Relaxed crystal structures

W2Cr (Cmcm), relaxed in r2SCAN:
{"group": "Cmcm", "cell": {"a": 3.076, "b": 12.966, "c": 4.358}, "sites": [["W", "4c", 0, 0.0788, 0.25], ["W", "4c", 0, 0.7517, 0.25], ["Cr", "4c", 0, 0.4183, 0.25]]}

MgPd8 (I4/mmm), relaxed in r2SCAN:
{"group": "I4/mmm", "cell": {"a": 8.323, "c": 3.893}, "sites": [["Mg", "2a", 0, 0, 0], ["Pd", "8h", 0.3342, 0.3342, 0], ["Pd", "8i", 0.3322, 0, 0]]}

Te (P-3m1), relaxed in r2SCAN:
{"group": "P-3m1", "cell": {"a": 4.242, "c": 6.718}, "sites": [["Te", "1a", 0, 0, 0], ["Te", "2d", "1/3", "2/3", 0.2702]]}

HfCr2 (Fd-3m), relaxed in r2SCAN:
{"group": "Fd-3m", "origin": 2, "cell": {"a": 7.223}, "sites": [["Hf", "8a", 0.125, 0.125, 0.125], ["Cr", "16d", 0.5, 0.5, 0.5]]}

HfCr2 (Fd-3m), no spin, relaxed in r2SCAN:
{"group": "Fd-3m", "origin": 2, "cell": {"a": 7.055}, "sites": [["Hf", "8a", 0.125, 0.125, 0.125], ["Cr", "16d", 0.5, 0.5, 0.5]]}

HfCr2 (Fd-3m), relaxed in OFR2:
{"group": "Fd-3m", "origin": 2, "cell": {"a": 7.026}, "sites": [["Hf", "8a", 0.125, 0.125, 0.125], ["Cr", "16d", 0.5, 0.5, 0.5]]}
